Relaxed point defects in Ga8As7P (F-43m)

Each is one defect in a periodic cell, named by the atoms that it adds and removes. Nearby atoms may have rearranged, and its site needn't be the most stable one. Unless it was free, the lattice is the bulk crystal's, which may come from another functional.

One interstitial P atom (As28Ga32P5, charge -3), loosely relaxed in r2SCAN:
65
Lattice="0 11.2783 0 -11.2783 0 0 0 0 11.2783" pbc="T T T"
As -2.981 8.295 0.155
Ga -4.181 1.16 1.229
Ga -10.125 7.094 1.223
Ga -1.477 9.801 1.332
Ga -9.897 1.379 1.395
Ga -7.082 4.225 1.446
Ga -1.358 4.238 1.356
Ga -7.038 9.918 1.357
Ga -4.669 6.61 1.862
As -5.452 2.57 2.537
As -8.713 5.842 2.548
As -8.451 0.019 2.814
As -11.256 2.826 2.814
As -0.039 8.53 2.775
As -2.745 11.242 2.776
As -2.713 5.581 2.88
As -5.692 8.567 2.884
P -6.175 5.11 3.406
Ga -6.915 1.47 4.077
Ga -9.808 4.363 4.077
Ga -1.389 1.41 4.213
Ga -1.372 7.095 4.215
Ga -9.868 9.884 4.211
Ga -4.179 9.91 4.214
Ga -4.262 4.38 4.399
Ga -6.87 7.021 4.424
As -8.315 2.963 5.495
P -11.229 0.046 5.59
As -5.632 0.018 5.61
As -11.26 5.647 5.611
As -8.477 8.425 5.649
As -2.852 2.795 5.65
As -2.774 8.504 5.658
P -5.394 5.867 6.056
Ga -9.779 1.496 6.871
Ga -1.412 4.243 7.003
Ga -6.912 4.365 7.031
Ga -7.035 9.868 7.005
Ga -1.327 9.948 6.995
Ga -4.238 1.382 7.079
Ga -9.893 7.042 7.077
Ga -4.096 7.181 7.288
As -8.444 0.052 8.376
As -11.227 2.832 8.372
As -5.641 2.814 8.469
As -8.463 5.636 8.468
As -2.724 5.643 8.514
As -0.02 8.469 8.469
As -5.634 8.555 8.512
As -2.807 11.256 8.468
Ga -1.361 1.43 9.801
Ga -4.198 4.225 9.847
Ga -7.053 7.082 9.846
Ga -9.846 9.916 9.803
Ga -7.023 1.375 9.889
Ga -9.903 4.249 9.885
Ga -1.458 7.085 9.956
Ga -4.192 9.819 9.957
As -2.787 2.784 11.24
As -5.704 5.577 11.193
P -0.086 5.635 11.17
As -8.495 8.488 11.242
P -5.637 11.193 11.175
As -0.021 11.256 11.247
As -8.486 2.792 11.273

One interstitial P atom (As28Ga32P5, charge -1), loosely relaxed in r2SCAN:
65
Lattice="0 11.2783 0 -11.2783 0 0 0 0 11.2783" pbc="T T T"
As -11.258 0.002 0.009
As -8.405 2.817 0.035
P -11.239 5.606 0.045
As -5.62 5.636 0.01
As -8.443 8.442 0.005
As -2.788 8.458 0.021
P -5.614 11.273 0.01
Ga -9.846 1.417 1.416
Ga -4.27 1.375 1.397
Ga -1.398 4.236 1.379
Ga -9.897 6.996 1.377
Ga -4.224 7.063 1.415
Ga -7.008 9.898 1.371
Ga -1.389 9.869 1.421
Ga -7.003 4.233 1.474
As -8.431 0.001 2.818
As -0.017 2.794 2.815
As -8.505 5.643 2.793
As -2.782 5.675 2.808
As -11.242 8.462 2.813
As -5.631 8.481 2.827
As -2.797 11.276 2.806
As -5.553 2.833 2.871
Ga -7.041 1.435 4.233
Ga -9.884 4.203 4.223
Ga -7.153 7.148 4.198
Ga -1.376 7.07 4.235
Ga -4.22 9.906 4.226
Ga -1.313 1.283 4.27
Ga -4.056 4.267 4.317
Ga -9.87 9.901 4.257
P -6.391 5.214 5.098
As -5.623 0.024 5.647
As -8.613 2.667 5.642
As -2.678 2.717 5.632
As -2.742 8.557 5.614
As -11.269 5.637 5.651
As -8.473 8.518 5.679
P -11.253 11.208 5.653
P -4.621 5.243 6.387
Ga -4.212 1.454 7.047
Ga -7.27 4.171 6.986
Ga -1.362 9.924 7.049
Ga -9.945 1.286 7.062
Ga -1.388 4.222 7.082
Ga -9.87 7.062 7.061
Ga -7.021 9.903 7.068
Ga -3.998 7.239 7.167
As -5.687 2.855 8.419
As -8.437 -0.001 8.495
As -2.818 0.02 8.471
As -11.25 2.799 8.491
As -8.478 5.656 8.491
As -11.27 8.471 8.485
As -5.603 8.502 8.489
As -2.664 5.685 8.578
Ga -4.22 4.26 9.814
Ga -6.972 1.397 9.899
Ga -1.41 1.417 9.892
Ga -9.861 4.235 9.933
Ga -7.013 7.046 9.866
Ga -9.842 9.865 9.881
Ga -4.226 9.914 9.926
Ga -1.277 7.02 9.998
As -2.847 2.819 11.271

One interstitial P atom (As28Ga32P5, charge +1), relaxed in r2SCAN:
65
Lattice="0 11.2783 0 -11.2783 0 0 0 0 11.2783" pbc="T T T"
As -8.429 2.814 0
As -2.952 2.772 0.014
As -5.64 5.636 0.005
As -2.841 8.436 0.004
As -8.452 8.453 0.001
P -5.678 11.245 0.012
As -0.011 11.177 0.005
P -0.796 2.101 0.8
Ga -4.335 1.33 1.422
Ga -9.702 1.357 1.44
Ga -7.036 4.223 1.413
Ga -1.38 4.446 1.376
Ga -9.883 7.048 1.39
Ga -4.246 7.049 1.422
Ga -1.442 9.811 1.44
Ga -7.022 9.859 1.402
As -5.669 2.805 2.843
As -8.437 5.658 2.799
As -5.644 8.444 2.836
As -0.006 8.436 2.839
As -2.827 11.268 2.825
As -2.871 5.647 2.868
As -8.431 11.201 2.893
As -0.015 2.771 2.95
Ga -1.424 7.049 4.244
Ga -4.225 9.861 4.225
Ga -1.424 1.33 4.334
Ga -7.049 1.395 4.259
Ga -4.288 4.22 4.286
Ga -9.802 4.297 4.262
Ga -7.023 7.02 4.275
Ga -9.927 9.855 4.298
As -8.467 2.811 5.645
As -0.008 5.635 5.638
As -2.837 8.443 5.643
As -5.644 11.256 5.642
As -2.845 2.805 5.668
P -5.659 5.622 5.656
As -8.47 8.432 5.664
P -0.014 11.243 5.676
Ga -9.9 1.371 7.013
Ga -4.262 1.395 7.047
Ga -7.042 4.246 7.039
Ga -1.416 4.223 7.036
Ga -4.278 7.02 7.022
Ga -7.049 9.85 7.049
Ga -1.403 9.859 7.022
Ga -9.871 7.018 7.067
As -8.442 0.012 8.439
As -0.005 2.813 8.431
As -2.802 5.659 8.436
As 0 8.451 8.449
As -2.896 11.201 8.429
As -5.647 2.813 8.463
As -8.489 5.597 8.488
As -5.665 8.431 8.47
Ga -1.452 1.36 9.704
Ga -4.265 4.297 9.801
Ga -9.805 9.823 9.804
Ga -7.013 1.371 9.894
Ga -9.934 4.212 9.932
Ga -7.072 7.019 9.872
Ga -1.391 7.049 9.881
Ga -4.3 9.855 9.926
P -11.259 5.703 11.257

One interstitial P atom (As28Ga32P5, atomic moments summing to 0.5 μB), loosely relaxed in r2SCAN:
65
Lattice="0 11.2783 0 -11.2783 0 0 0 0 11.2783" pbc="T T T"
As -8.425 2.817 0.016
As -2.813 2.809 0.014
P -11.248 5.611 0.035
As -5.62 5.637 0.013
As -8.444 8.451 0.009
As -2.794 8.459 0.031
As -11.255 11.276 0.01
P -5.612 11.27 0.01
Ga -4.238 1.344 1.375
Ga -9.848 1.415 1.414
Ga -7.031 4.234 1.436
Ga -1.382 4.239 1.405
Ga -9.924 7.023 1.358
Ga -4.221 7.051 1.425
Ga -7.007 9.905 1.373
Ga -1.39 9.871 1.426
As -11.272 2.8 2.828
As -5.603 2.768 2.794
As -2.808 5.648 2.842
As -8.521 5.656 2.759
As -11.26 8.46 2.828
As -5.622 8.491 2.814
As -8.441 11.274 2.817
As -2.792 11.273 2.826
Ga -7.195 7.196 4.142
Ga -7.039 1.406 4.23
Ga -4.143 4.134 4.219
Ga -9.864 4.221 4.223
Ga -1.385 7.054 4.248
Ga -4.21 9.884 4.237
Ga -1.329 1.327 4.271
Ga -9.88 9.906 4.258
P -6.349 5.251 5.012
As -5.615 0.014 5.645
As -8.549 2.713 5.644
As -2.722 2.748 5.644
As -2.748 8.526 5.642
P -11.256 11.243 5.643
As -11.258 5.639 5.652
As -8.479 8.52 5.681
P -4.715 5.287 6.385
Ga -7.157 4.142 7.04
Ga -1.341 9.921 7.048
Ga -9.93 1.329 7.05
Ga -4.202 1.418 7.057
Ga -1.389 4.238 7.073
Ga -9.861 7.057 7.064
Ga -7.029 9.916 7.064
Ga -4.011 7.258 7.26
As -8.438 0.02 8.487
As -2.802 0.004 8.477
As -11.261 2.81 8.476
As -5.631 2.82 8.471
As -8.444 5.648 8.468
As -11.255 8.467 8.487
As -5.632 8.523 8.511
As -2.667 5.678 8.594
Ga -6.983 1.387 9.92
Ga -1.394 1.413 9.887
Ga -9.868 4.241 9.909
Ga -4.192 4.248 9.872
Ga -7.02 7.05 9.88
Ga -9.833 9.873 9.877
Ga -4.225 9.913 9.932
Ga -1.282 7.039 10

Ga in place of one As atom (As27Ga33P4, charge +1, atomic moments summing to 0.6 μB), loosely relaxed in r2SCAN:
64
Lattice="0 11.2783 0 -11.2783 0 0 0 0 11.2783" pbc="T T T"
P -5.635 0.005 0.008
As -0.016 0.026 0.043
As -2.818 2.819 0.019
As -8.46 8.464 0.005
As -2.815 8.466 0.005
Ga -9.765 1.439 1.399
Ga -4.244 1.375 1.409
Ga -7.028 4.232 1.406
Ga -1.343 4.321 1.354
Ga -9.908 7.044 1.379
Ga -4.229 7.061 1.399
Ga -7.006 9.891 1.372
Ga -1.423 9.874 1.443
As -5.638 2.819 2.825
Ga -0.109 2.759 2.831
As -2.831 5.637 2.824
As -8.439 5.667 2.794
As -5.64 8.456 2.828
As -0.006 8.458 2.83
As -8.456 11.259 2.849
As -2.835 11.264 2.854
Ga -7.023 1.398 4.235
Ga -9.767 4.279 4.229
Ga -1.425 7.058 4.226
Ga -4.232 9.856 4.24
Ga -1.371 1.363 4.288
Ga -4.245 4.235 4.269
Ga -7.007 7.037 4.268
Ga -9.924 9.893 4.281
As -8.471 2.78 5.645
P -5.639 5.634 5.639
As -0.03 5.601 5.614
As -8.465 8.453 5.639
As -2.84 2.789 5.659
As -2.828 8.45 5.656
P -0.027 11.242 5.679
As -5.635 11.265 5.659
Ga -9.928 1.358 7.036
Ga -7.016 4.276 7.028
Ga -9.851 7.047 7.047
Ga -4.258 7.02 7.032
Ga -1.395 9.882 7.044
Ga -4.231 1.405 7.07
Ga -1.428 4.196 7.05
Ga -7.051 9.864 7.058
As -8.462 0.002 8.467
As -5.642 2.813 8.462
As -0.008 2.813 8.465
As -8.47 5.629 8.459
As -2.815 5.638 8.455
As -5.641 8.458 8.467
As -0.014 8.455 8.464
As -2.823 11.272 8.479
Ga -7.006 1.379 9.887
Ga -1.414 1.418 9.877
Ga -4.224 4.249 9.867
Ga -9.91 4.253 9.889
Ga -1.391 7.037 9.886
Ga -7.053 7.057 9.861
Ga -9.852 9.877 9.877
Ga -4.254 9.896 9.905
P -11.273 5.675 11.248
As -8.431 2.84 11.252
As -5.639 5.649 11.272

Ga in place of one As atom (As55Ga65P8, charge -2), relaxed in r2SCAN:
128
Lattice="-11.2783 0 11.2783 0 11.2783 11.2783 -11.2783 11.2783 0" pbc="T T T"
As -5.629 2.819 2.823
As -8.454 5.642 2.82
As -11.276 8.463 2.818
As -5.641 8.457 2.821
As -14.1 11.276 2.847
Ga -11.282 14.08 2.821
Ga -9.895 9.926 4.25
Ga -12.6 12.714 4.214
Ga -4.228 4.258 4.26
Ga -7.019 7.027 4.264
As -8.455 2.822 5.644
As -11.276 5.64 5.642
P -5.636 5.638 5.636
As -14.101 8.46 5.644
As -8.465 8.468 5.629
As -2.82 8.455 5.641
As -16.913 11.275 5.641
As -5.647 11.284 5.636
As -14.107 14.076 5.647
P -11.299 11.264 5.65
Ga -7.017 4.263 7.027
Ga -4.257 7.021 7.026
Ga -12.644 9.893 7.024
Ga -9.894 12.665 6.989
Ga -12.693 15.508 7.024
Ga -9.859 7.057 7.052
Ga -7.053 9.868 7.051
Ga -15.505 12.704 7.051
As -11.274 2.817 8.47
As -5.639 2.819 8.458
As -14.096 5.639 8.466
As -8.462 5.636 8.459
As -16.913 8.46 8.456
As -11.281 8.457 8.459
As -5.64 8.46 8.461
As -0.002 8.457 8.46
As -19.734 11.277 8.461
As -14.098 11.274 8.457
As -8.463 11.29 8.452
As -2.815 11.283 8.468
As -11.278 14.098 8.451
As -5.64 14.099 8.46
As -14.091 16.917 8.457
Ga -9.888 4.254 9.921
Ga -12.638 7.017 9.899
Ga -7.051 7.048 9.871
Ga -15.526 9.895 9.9
Ga -9.859 9.864 9.86
Ga -4.254 9.895 9.898
Ga -18.296 12.674 9.894
Ga -12.686 12.691 9.861
Ga -7.015 12.655 9.891
Ga -15.509 15.513 9.863
Ga -9.895 15.532 9.887
Ga -12.666 18.306 9.894
As -14.091 2.846 11.288
As -16.907 5.639 11.276
P -11.289 5.643 11.271
As -19.732 8.459 11.275
As -14.094 8.45 11.277
As -8.46 8.459 11.283
As -22.525 11.271 11.276
P -16.916 11.276 11.277
As -11.276 11.274 11.277
P -5.631 11.285 11.283
As -19.724 14.073 11.267
As -14.099 14.1 11.277
As -8.454 14.097 11.275
As -16.917 16.914 11.285
P -11.278 16.919 11.276
As -14.088 19.746 11.284
Ga -12.587 4.205 12.724
Ga -15.502 7.049 12.711
Ga -9.888 6.994 12.661
Ga -18.297 9.893 12.677
Ga -12.685 9.857 12.694
Ga -7.014 9.892 12.655
Ga -21.192 12.747 12.738
Ga -15.538 12.663 12.665
Ga -9.863 12.687 12.687
Ga -4.223 12.662 12.663
Ga -18.357 15.507 12.688
Ga -12.661 15.536 12.661
Ga -7.039 15.504 12.691
Ga -15.507 18.337 12.684
Ga -9.894 18.307 12.662
Ga -12.687 21.178 12.693
As -14.101 5.638 14.078
As -11.276 8.444 14.1
As -5.639 8.458 14.099
As -19.732 11.271 14.066
As -14.098 11.276 14.1
As -8.455 11.274 14.097
As -16.926 14.097 14.096
As -11.278 14.097 14.098
As -19.73 16.92 14.122
As -14.099 16.919 14.096
Ga -21.209 15.453 15.445
Ga -12.694 7.021 15.512
Ga -15.512 9.864 15.515
Ga -9.897 9.886 15.531
Ga -18.362 12.689 15.505
Ga -12.661 12.658 15.538
Ga -7.043 12.691 15.505
Ga -15.539 15.53 15.531
Ga -9.863 15.508 15.508
Ga -18.299 18.297 15.517
Ga -12.687 18.336 15.506
Ga -15.504 21.146 15.487
P -11.278 11.273 16.922
As -19.74 14.127 16.913
As -14.098 14.095 16.92
As -22.534 16.919 16.924
P -16.92 16.914 16.917
As -19.737 19.73 16.915
Ga -12.67 9.892 18.308
Ga -15.511 12.683 18.335
Ga -9.896 12.663 18.307
Ga -18.302 15.511 18.296
Ga -12.686 15.502 18.338
Ga -21.163 18.327 18.329
Ga -15.53 18.292 18.298
Ga -18.333 21.146 18.323
As -19.734 16.916 19.731
Ga -18.326 18.323 21.146
Ga -21.161 21.143 21.144
Ga -12.688 12.689 21.181
Ga -15.499 15.479 21.15

Ga in place of one As atom (As55Ga65P8), loosely relaxed in r2SCAN:
128
Lattice="-11.2783 0 11.2783 0 11.2783 11.2783 -11.2783 11.2783 0" pbc="T T T"
As -5.648 5.645 0.004
As -8.472 8.464 0.012
As -8.46 5.638 2.823
As -11.283 8.457 2.824
As -5.644 8.46 2.831
Ga -0.076 2.93 2.888
As -8.456 11.267 2.873
Ga -4.234 4.245 4.237
Ga -12.564 12.541 4.169
Ga -7.015 7.009 4.262
Ga -9.902 9.863 4.29
As -5.646 0.004 5.642
As -8.464 2.821 5.642
As -11.284 5.643 5.648
P -5.625 5.62 5.634
As -2.811 8.448 5.636
As -5.634 11.276 5.642
As -14.038 14.068 5.57
As -8.445 8.439 5.65
As -14.11 8.461 5.651
P -11.276 11.233 5.673
Ga -7.025 4.256 7.02
Ga -4.252 7.016 7.016
Ga -12.667 9.875 7.042
Ga -15.484 12.68 7.028
Ga -9.886 12.663 7.01
Ga -12.67 15.495 7.014
Ga -9.869 7.049 7.062
Ga -7.047 9.867 7.056
As -2.812 5.621 8.435
As -11.273 14.094 8.447
As -8.476 0.018 8.475
As -11.289 2.826 8.465
As -5.639 2.82 8.458
As -8.455 5.635 8.464
As -14.112 5.651 8.468
As -16.928 8.465 8.467
As -11.283 8.458 8.464
As -5.631 8.454 8.457
As -0.011 8.458 8.463
As -14.102 11.276 8.463
As -8.458 11.28 8.457
As -2.823 11.273 8.459
As -5.643 14.1 8.463
As -8.463 16.919 8.46
Ga -9.927 4.284 9.896
Ga -12.673 7.043 9.889
Ga -7.05 7.057 9.869
Ga -15.55 9.903 9.901
Ga -9.866 9.867 9.862
Ga -4.261 9.896 9.899
Ga -18.319 12.663 9.92
Ga -12.683 12.689 9.861
Ga -7.022 12.66 9.892
Ga -15.496 15.505 9.862
Ga -9.896 15.529 9.891
Ga -12.665 18.282 9.886
As -8.516 2.855 11.332
As -5.644 5.629 11.273
P -11.298 5.681 11.253
As -2.829 8.437 11.262
As -14.113 8.471 11.278
As -8.46 8.462 11.28
P -16.929 11.294 11.3
As -11.281 11.274 11.276
P -5.642 11.28 11.28
As -0.057 11.262 11.266
As -14.094 14.095 11.277
As -8.462 14.093 11.276
P -11.279 16.912 11.278
Ga -12.612 4.231 12.63
Ga -21.109 12.537 12.639
Ga -9.894 7.019 12.661
Ga -15.51 7.051 12.692
Ga -18.3 9.885 12.668
Ga -12.689 9.862 12.693
Ga -7.022 9.894 12.66
Ga -15.529 12.673 12.676
Ga -9.871 12.687 12.688
Ga -4.255 12.667 12.654
Ga -18.33 15.529 12.726
Ga -12.665 15.535 12.665
Ga -7.055 15.502 12.69
Ga -15.512 18.325 12.688
Ga -9.904 18.294 12.67
Ga -12.726 21.114 12.699
As -14.095 5.632 14.071
As -11.278 8.454 14.102
As -5.64 8.46 14.095
As -14.096 11.279 14.102
As -8.463 11.274 14.096
As -2.853 11.25 14.097
As -16.914 14.104 14.111
As -11.281 14.099 14.099
As -5.642 14.093 14.097
As -14.097 16.923 14.1
As -19.716 16.958 14.122
Ga -12.685 7.023 15.502
Ga -15.499 9.864 15.514
Ga -9.898 9.893 15.535
Ga -18.326 12.717 15.542
Ga -12.665 12.667 15.539
Ga -7.059 12.69 15.503
Ga -21.119 15.481 15.469
Ga -15.531 15.545 15.543
Ga -9.875 15.511 15.511
Ga -18.289 18.32 15.542
Ga -12.697 18.334 15.517
Ga -15.526 21.129 15.513
As -8.459 8.469 16.926
P -11.282 11.281 16.919
As -19.723 14.126 16.945
As -14.1 14.102 16.924
As -22.528 16.921 16.915
P -16.92 16.923 16.925
Ga -12.665 9.895 18.3
Ga -15.507 12.693 18.338
Ga -9.909 12.672 18.303
Ga -18.292 15.531 18.316
Ga -12.703 15.518 18.339
Ga -21.153 18.33 18.328
Ga -15.543 18.3 18.307
Ga -18.339 21.154 18.342
Ga -12.729 12.719 21.144
Ga -15.525 15.506 21.141
Ga -21.152 21.131 21.139
Ga -18.339 18.327 21.151
As -14.126 14.127 22.55

Ga in place of one As atom (As55Ga65P8, charge +2), loosely relaxed in r2SCAN:
128
Lattice="-11.2783 0 11.2783 0 11.2783 11.2783 -11.2783 11.2783 0" pbc="T T T"
As -8.473 8.463 0.016
As -2.793 0.041 2.826
Ga -0.118 2.889 2.783
As -8.461 5.638 2.824
As -11.28 8.453 2.829
As -5.646 8.46 2.833
As -8.45 11.264 2.866
Ga -4.258 4.262 4.231
Ga -7.021 7.01 4.258
Ga -9.896 9.857 4.28
Ga -12.625 12.594 4.38
As -2.819 2.837 5.64
P -5.631 5.633 5.637
As -0.022 5.622 5.624
As -8.446 8.443 5.649
As -2.815 8.445 5.635
As -14.098 8.457 5.643
P -11.249 11.237 5.698
As -5.628 11.262 5.651
As -8.416 14.059 5.703
Ga -7.029 4.254 7.009
Ga -9.87 7.043 7.049
Ga -4.257 7.019 7.019
Ga -12.679 9.867 7.057
Ga -7.049 9.86 7.058
Ga -9.884 12.641 7.078
Ga -15.518 12.654 7.063
Ga -12.695 15.501 7.082
As -5.643 2.836 8.458
As -8.455 5.637 8.453
As -2.827 5.648 8.468
As -11.271 8.459 8.458
As -5.636 8.452 8.462
As -0.022 8.461 8.46
As -14.101 11.276 8.471
As -8.444 11.261 8.487
As -2.824 11.268 8.454
As -11.277 14.094 8.472
As -5.65 14.083 8.457
As -8.468 16.912 8.469
Ga -9.928 4.279 9.866
Ga -12.685 7.044 9.865
Ga -7.057 7.049 9.866
Ga -15.546 9.892 9.903
Ga -9.871 9.859 9.881
Ga -4.26 9.895 9.896
Ga -18.3 12.637 9.887
Ga -12.691 12.687 9.881
Ga -7.02 12.658 9.912
Ga -15.502 15.503 9.88
Ga -9.901 15.528 9.914
Ga -12.666 18.298 9.911
P -11.31 5.672 11.227
As -8.474 2.862 11.267
As -5.641 5.646 11.278
As -8.462 8.448 11.288
As -14.109 8.462 11.272
As -2.826 8.464 11.282
P -16.927 11.287 11.287
As -11.28 11.276 11.283
P -5.635 11.272 11.288
As -0.038 11.302 11.287
As -14.097 14.096 11.286
As -8.461 14.094 11.282
P -11.283 16.916 11.286
As -5.654 16.92 11.277
Ga -12.679 4.254 12.567
Ga -9.933 7.018 12.642
Ga -21.037 12.594 12.632
Ga -15.525 7.059 12.676
Ga -18.289 9.879 12.656
Ga -12.699 9.868 12.684
Ga -7.033 9.897 12.663
Ga -15.529 12.663 12.667
Ga -9.873 12.689 12.691
Ga -4.26 12.678 12.655
Ga -18.314 15.504 12.696
Ga -12.662 15.529 12.669
Ga -7.06 15.504 12.692
Ga -15.504 18.324 12.696
Ga -9.904 18.288 12.674
Ga -12.698 21.132 12.711
As -14.11 5.637 14.061
As -8.504 5.608 14.076
As -11.287 8.459 14.089
As -5.646 8.46 14.09
As -14.1 11.278 14.098
As -8.466 11.276 14.096
As -16.914 14.095 14.102
As -11.282 14.095 14.099
As -5.643 14.098 14.095
As -14.099 16.913 14.1
Ga -12.705 7.04 15.472
Ga -15.499 9.863 15.506
Ga -9.91 9.899 15.522
Ga -18.297 12.685 15.523
Ga -12.666 12.663 15.529
Ga -7.066 12.696 15.496
Ga -15.531 15.531 15.535
Ga -9.874 15.504 15.503
Ga -18.314 18.288 15.55
Ga -12.693 18.316 15.51
Ga -15.515 21.138 15.536
Ga -21.064 15.464 15.623
As -8.476 8.457 16.903
P -11.285 11.279 16.911
As -5.657 11.284 16.913
As -14.101 14.096 16.913
As -8.465 14.098 16.915
P -16.928 16.911 16.912
As -11.28 16.914 16.917
Ga -12.667 9.897 18.287
Ga -15.504 12.69 18.326
Ga -9.91 12.669 18.286
Ga -18.28 15.545 18.336
Ga -12.702 15.511 18.32
Ga -21.131 18.329 18.343
Ga -15.548 18.297 18.299
Ga -18.34 21.13 18.333
As -8.472 11.291 19.729
As -11.29 14.101 19.724
As -14.112 16.923 19.727
As -16.924 19.74 19.737
Ga -12.718 12.713 21.126
Ga -15.544 15.516 21.114
Ga -21.129 21.136 21.137
Ga -18.336 18.333 21.151
As -14.148 14.117 22.513

Ga in place of one As atom (As55Ga65P8, charge -1, atomic moments summing to 0.6 μB), loosely relaxed in r2SCAN:
128
Lattice="-11.2783 0 11.2783 0 11.2783 11.2783 -11.2783 11.2783 0" pbc="T T T"
As -5.641 5.643 0.003
As -8.464 8.465 0.008
As -5.635 2.82 2.82
As -8.46 5.639 2.82
As -11.279 8.461 2.822
As -5.643 8.46 2.826
As -8.457 11.272 2.837
Ga -0.032 2.86 2.851
Ga -12.587 12.61 4.195
Ga -4.233 4.253 4.252
Ga -7.018 7.017 4.26
Ga -9.895 9.887 4.274
As -5.645 0.001 5.646
As -11.28 5.638 5.642
P -5.633 5.632 5.638
As -8.45 8.45 5.643
As -14.102 8.46 5.647
As -14.073 14.07 5.61
P -11.281 11.245 5.664
Ga -7.022 4.257 7.022
Ga -4.25 7.02 7.018
Ga -12.652 9.884 7.035
Ga -15.498 12.693 7.044
Ga -9.888 12.662 7.006
Ga -12.68 15.502 7.02
Ga -9.864 7.05 7.054
Ga -7.047 9.868 7.052
As -11.277 14.096 8.449
As -14.09 16.91 8.447
As -8.467 0.008 8.472
As -11.282 2.823 8.469
As -5.644 2.821 8.464
As -14.105 5.644 8.464
As -8.455 5.637 8.46
As -16.923 8.459 8.466
As -11.277 8.456 8.461
As -5.632 8.458 8.455
As -0.005 8.459 8.463
As -14.101 11.276 8.46
As -8.458 11.28 8.457
As -5.641 14.097 8.459
As -8.461 16.918 8.459
Ga -9.906 4.272 9.905
Ga -12.656 7.031 9.893
Ga -7.047 7.055 9.865
Ga -15.54 9.898 9.9
Ga -9.864 9.869 9.865
Ga -4.255 9.897 9.894
Ga -18.314 12.667 9.914
Ga -12.686 12.691 9.861
Ga -7.022 12.66 9.894
Ga -15.497 15.506 9.863
Ga -9.897 15.531 9.888
Ga -12.66 18.292 9.89
As -14.11 2.845 11.276
As -8.481 2.832 11.305
P -11.291 5.665 11.258
As -2.82 8.45 11.268
As -14.105 8.461 11.278
As -8.459 8.459 11.277
P -16.924 11.283 11.289
As -11.282 11.277 11.279
P -5.641 11.277 11.279
As -0.014 11.268 11.277
As -14.095 14.093 11.279
As -8.461 14.099 11.277
As -16.912 16.915 11.273
P -11.277 16.913 11.281
Ga -12.597 4.22 12.669
Ga -15.506 7.049 12.703
Ga -9.893 7.012 12.661
Ga -18.302 9.892 12.675
Ga -12.689 9.86 12.692
Ga -7.027 9.896 12.661
Ga -21.171 12.653 12.71
Ga -15.535 12.667 12.67
Ga -9.868 12.689 12.687
Ga -4.244 12.664 12.656
Ga -18.33 15.523 12.702
Ga -12.662 15.532 12.662
Ga -7.049 15.505 12.69
Ga -15.501 18.327 12.688
Ga -9.899 18.302 12.665
Ga -12.707 21.142 12.694
As -14.096 5.632 14.076
As -11.281 8.451 14.102
As -5.64 8.456 14.092
As -14.097 11.279 14.098
As -8.464 11.279 14.102
As -16.919 14.099 14.104
As -11.28 14.097 14.1
As -19.719 16.94 14.115
As -14.093 16.917 14.102
As -14.119 22.537 14.108
Ga -21.156 15.466 15.448
Ga -12.689 7.021 15.509
Ga -15.503 9.864 15.51
Ga -9.898 9.887 15.536
Ga -18.337 12.7 15.528
Ga -12.664 12.661 15.538
Ga -7.05 12.693 15.505
Ga -15.534 15.535 15.536
Ga -9.868 15.507 15.508
Ga -18.295 18.309 15.531
Ga -12.689 18.334 15.512
Ga -15.521 21.135 15.503
As -14.091 8.455 16.916
As -16.913 11.278 16.917
P -11.277 11.281 16.919
As -19.731 14.123 16.929
As -14.097 14.1 16.921
As -8.463 14.096 16.921
As -22.529 16.918 16.918
P -16.92 16.916 16.921
As -19.737 19.739 16.925
Ga -12.661 9.893 18.302
Ga -15.505 12.687 18.335
Ga -9.903 12.667 18.31
Ga -18.3 15.519 18.308
Ga -12.692 15.51 18.339
Ga -21.156 18.329 18.33
Ga -15.538 18.297 18.301
Ga -18.337 21.148 18.339
As -14.093 11.277 19.738
Ga -15.516 15.493 21.144
Ga -21.156 21.14 21.147
Ga -12.706 12.701 21.163
Ga -18.337 18.326 21.151

One Ga vacancy (As28Ga31P4, charge -3), relaxed in r2SCAN:
63
Lattice="0 11.2783 0 -11.2783 0 0 0 0 11.2783" pbc="T T T"
P -5.649 0.001 0.005
As -2.789 2.815 0.002
P -11.275 5.628 0.005
As -5.665 5.612 0.013
As -8.462 8.488 0.002
As -11.128 0.149 0.103
As -8.672 2.605 0.22
Ga -7.142 4.135 1.334
Ga -1.338 9.939 1.302
Ga -4.248 1.39 1.384
Ga -9.887 7.03 1.384
Ga -4.235 7.042 1.398
Ga -1.326 4.213 1.458
Ga -7.064 9.951 1.457
As -8.561 0.156 2.657
As -11.121 2.716 2.657
As -2.776 0.012 2.802
As -5.664 2.815 2.816
As -8.462 5.613 2.816
As -2.823 5.641 2.815
As -11.266 8.501 2.803
As -5.636 8.454 2.815
Ga -7.099 1.331 4.169
Ga -1.301 1.487 4.17
Ga -9.946 4.177 4.169
Ga -4.262 4.244 4.24
Ga -7.033 7.015 4.24
Ga -1.391 7.065 4.201
Ga -4.211 9.886 4.2
Ga -9.791 9.976 4.17
P -11.251 0.026 5.594
As -5.634 0 5.635
As -8.46 2.816 5.608
As -2.817 2.814 5.628
As -11.276 5.642 5.635
P -5.644 5.633 5.643
As -8.464 8.46 5.628
As -2.804 8.472 5.629
Ga -9.885 1.392 7.024
Ga -7.039 4.238 7.028
Ga -1.399 4.216 7.049
Ga -4.247 7.03 7.018
Ga -7.062 9.878 7.049
Ga -1.348 9.93 6.992
Ga -4.235 1.422 7.051
Ga -9.856 7.043 7.051
As -2.816 0.003 8.445
As -11.274 8.461 8.445
As -8.461 0.001 8.481
As -11.276 2.817 8.481
As -5.67 2.796 8.483
As -8.481 5.608 8.483
As -2.821 5.629 8.464
As -5.648 8.456 8.463
Ga -1.355 1.331 9.913
Ga -4.234 4.207 9.88
Ga -7.07 7.044 9.88
Ga -1.369 7.021 9.894
Ga -9.947 9.923 9.913
Ga -4.256 9.908 9.894
Ga -7.115 1.451 9.996
Ga -9.826 4.163 9.996
As -2.819 8.458 11.276
